Relaxed structures: P4/mmm FePt(001) on Fm-3m CaS(100)

2 cells of FePt(001) on 1 of CaS(100), with [1-10] along [011]; the film is strained by +4.2% and +4.2% in the plane and −4.6% along its normal. The learned potential PET-MAD placed the film on the substrate, for up to three pairs of terminations. DFT then relaxed up to 6 Å on each side of the interface, with the rest of the substrate held and the rest of the film rigid, and the same atoms of each slab alone.

The interface (7 Ca, 8 Fe, 8 Pt and 7 S atoms), relaxed in r2SCAN+rVV10:
30
Lattice="4.0193 0 0 0 4.0193 0 0 0 44.8" pbc="T T F"
S 2.013 2.008 6.635
Ca 0.003 4.017 6.716
Ca 2.012 2.009 9.475
S 0.001 4.019 9.509
Ca 0 0 12.332
S 2.01 2.01 12.332
S 0 0 15.174
Ca 2.01 2.01 15.174
Ca 0 0 18.016
S 2.01 2.01 18.016
S 0.002 0.005 20.851
Ca 2.011 2.015 20.872
Ca 0.01 0.015 23.642
S 2.011 2.016 23.752
Fe 2.016 0.197 26.376
Fe 0.187 2.023 26.378
Pt 0.102 0.109 28.086
Pt 2.136 2.144 28.078
Fe 2.116 0.111 29.899
Fe 0.105 2.123 29.899
Pt 0.106 0.112 31.712
Pt 2.116 2.122 31.712
Fe 2.116 0.112 33.48
Fe 0.106 2.122 33.48
Pt 0.106 0.112 35.249
Pt 2.116 2.122 35.249
Fe 2.116 0.112 37.018
Fe 0.106 2.122 37.018
Pt 0.106 0.112 38.786
Pt 2.116 2.122 38.786

The strained slab of P4/mmm FePt(001) alone (8 Fe and 8 Pt atoms), relaxed in r2SCAN+rVV10:
16
Lattice="4.0193 0 0 0 4.0193 0 0 0 25.6" pbc="T T F"
Fe 2.1 0.097 6.599
Fe 3.937 1.932 6.599
Pt 2.001 2.032 8.291
Pt 0.017 4.016 8.291
Fe 2.02 0.016 10.105
Fe 4.017 2.013 10.105
Pt 0.004 0.01 11.916
Pt 2.014 2.019 11.916
Fe 2.014 0.01 13.684
Fe 0.004 2.019 13.684
Pt 0.004 0.01 15.453
Pt 2.014 2.019 15.453
Fe 2.014 0.01 17.222
Fe 0.004 2.019 17.222
Pt 0.004 0.01 18.99
Pt 2.014 2.019 18.99

The interface (7 Ca, 8 Fe, 8 Pt and 7 S atoms), relaxed in r2SCAN+rVV10:
30
Lattice="4.0193 0 0 0 4.0193 0 0 0 46.08" pbc="T T F"
S 2.013 2.008 7.057
Ca 0.003 4.017 7.138
Ca 2.012 2.009 9.897
S 0.001 4.019 9.932
Ca 0 0 12.754
S 2.01 2.01 12.754
S 0 0 15.596
Ca 2.01 2.01 15.596
Ca 0 0 18.439
S 2.01 2.01 18.439
S 4.01 0.002 21.262
Ca 2 2.011 21.277
S 1.996 2.013 24.145
Ca 0.01 4.017 24.073
Pt 0.996 1.204 26.663
Pt 2.975 3.183 26.692
Fe 3.028 1.147 28.313
Fe 0.942 3.241 28.32
Pt 0.985 1.199 30.145
Pt 2.979 3.192 30.148
Fe 2.986 1.191 31.882
Fe 0.976 3.2 31.882
Pt 0.976 1.191 33.65
Pt 2.986 3.2 33.65
Fe 2.986 1.191 35.419
Fe 0.976 3.2 35.419
Pt 0.976 1.191 37.188
Pt 2.986 3.2 37.188
Fe 2.986 1.191 38.956
Fe 0.976 3.2 38.956

The strained slab of P4/mmm FePt(001) alone (8 Fe and 8 Pt atoms), relaxed in r2SCAN+rVV10:
16
Lattice="4.0193 0 0 0 4.0193 0 0 0 25.6" pbc="T T F"
Pt 0.915 1.194 6.731
Pt 2.925 3.203 6.731
Fe 2.925 1.194 8.328
Fe 0.915 3.203 8.328
Pt 0.916 1.194 10.163
Pt 2.926 3.203 10.163
Fe 2.926 1.194 11.916
Fe 0.916 3.204 11.916
Pt 0.916 1.194 13.684
Pt 2.926 3.204 13.684
Fe 2.926 1.194 15.453
Fe 0.916 3.204 15.453
Pt 0.916 1.194 17.222
Pt 2.926 3.204 17.222
Fe 2.926 1.194 18.99
Fe 0.916 3.204 18.99
